Relaxed point defects in La2AlN3 (C2/c)

Each is one defect in a periodic cell, named by the atoms that it adds and removes. Nearby atoms may have rearranged, and its site needn't be the most stable one. Unless it was free, the lattice is the bulk crystal's, which may come from another functional.

One N vacancy (Al12La24N35, net moment 1 μB), relaxed in r2SCAN:
71
Lattice="-8.5014 -5.4284 -0.0334 -8.5014 5.4284 -0.0334 -16.3589 0 -12.0213" pbc="T T T"
N -23.622 -4.356 -11.649
N -20.794 1.088 -11.639
N -26.259 1.078 -11.544
La -23.497 1.168 -11.181
La -17.814 1.143 -11.126
La -29.1 1.152 -11.138
N -26.068 -1.946 -10.535
N -20.356 -1.853 -10.473
N -23.133 3.576 -10.486
La -23.513 -2.228 -10.29
La -20.656 3.197 -10.267
La -17.875 -2.15 -10.24
Al -20.691 0.004 -10.074
Al -14.968 -0.002 -10.051
Al -26.231 -0.091 -10.043
N -22.153 -4.546 -9.066
N -22.266 0.076 -9.091
N -16.52 0.004 -9.033
N -27.777 0.076 -9.041
N -19.388 0.883 -9.033
Al -23.812 -0.091 -8.089
Al -18.071 -0.002 -8.015
Al -12.349 0.004 -7.991
La -20.885 -2.231 -7.832
La -15.165 -2.15 -7.826
La -18.028 3.2 -7.809
N -23.975 -1.946 -7.597
N -18.408 -1.852 -7.613
N -21.185 3.576 -7.626
La -20.943 1.152 -6.994
La -18.044 -4.26 -6.918
La -15.226 1.143 -6.939
N -23.784 1.078 -6.588
N -17.919 1.072 -6.45
N -12.245 1.088 -6.426
N -21.144 -1.04 -5.672
N -15.426 -1.082 -5.602
N -9.758 -1.069 -5.605
La -18.104 -1.134 -5.154
La -12.435 -1.136 -5.116
La -15.274 4.263 -5.15
N -12.144 -3.554 -4.479
N -14.923 1.862 -4.452
N -9.283 1.863 -4.422
La -15.345 -3.205 -4.263
La -18.169 2.232 -4.252
La -12.472 2.247 -4.229
Al -20.97 0.02 -4.101
Al -15.284 0.009 -4.049
Al -9.62 0.001 -4.032
N -19.677 -0.917 -3.096
N -16.842 0.026 -3.055
N -14.006 -0.917 -3.015
N -8.34 -0.943 -3.022
N -11.172 -0.001 -3.03
N -5.508 -0.001 -3.014
Al -18.4 0.009 -2.062
Al -12.714 0.02 -2.01
Al -7.061 0.001 -2.012
La -15.515 2.232 -1.859
La -12.71 -3.181 -1.849
La -9.837 2.224 -1.815
N -10.259 -3.567 -1.626
N -13.038 1.875 -1.599
N -7.398 1.863 -1.622
La -15.58 -1.134 -0.957
La -9.908 -1.166 -0.928
La -4.246 -1.136 -0.928
N -9.756 4.347 -0.476
N -6.923 -1.069 -0.439
N -12.539 -1.04 -0.439
